Sc2PtAl4Sn2 (I4/mmm)

This crystal was derived from Sc2NiAl4Ge2 (I4/mmm; itself a constructed crystal) by replacing Ni by Pt, then replacing Ge by Sn.

How was it computed?
Structure relaxed by r2SCAN in the program VASP. Relaxed separately: the machine-learned potential SevenNet-0.

Computing times, on virtual CPUs of a shared Intel Xeon server
Method | k-points | One run
r2SCAN (VASP) | 7×7×7 | not given
r2SCAN (GPAW) | 7×7×7 | 8.9 min on 8 CPUs
OFR2 (VASP) | 7×7×7 | not given
TPSS (VASP) | 7×7×7 | not given
SevenNet-0 | n/a | under 1 s on 1 CPU
One run is the wall time to compute the 9-atom cell from scratch, at fixed geometry with those k-points, plus any analysis of its bands, orbitals and charges, which differs between methods.

The density of states is a broadened average over interpolated bands, and can be 20% or more from the value at the Fermi level itself.

Where are the atoms?
data_Sc2PtAl4Sn2
_symmetry_space_group_name_H-M 'I4/mmm'
_symmetry_Int_Tables_number 139
_cell_length_a 4.279
_cell_length_b 4.279
_cell_length_c 19.402
_cell_angle_alpha 90
_cell_angle_beta 90
_cell_angle_gamma 90
loop_
_atom_site_label
_atom_site_fract_x
_atom_site_fract_y
_atom_site_fract_z
Al1 0 0.5 0.0704
Sc1 0 0 0.1778
Pt1 0 0 0
Sn1 0 0 0.3269

What does the calculation predict?
Property | r2SCAN | SevenNet-0
Formation energy (eV/atom) | −0.663 | −0.660
Volume per atom (Å³) | 19.74 | 20.12
Bulk modulus (GPa) | n/a | 78
Density of states at E_F (states/eV per atom) | 0.37 | n/a

It has no band gap in r2SCAN.

What is known of its stability?
At 0 K, SevenNet-0 finds no imaginary vibration in a supercell of 36 atoms.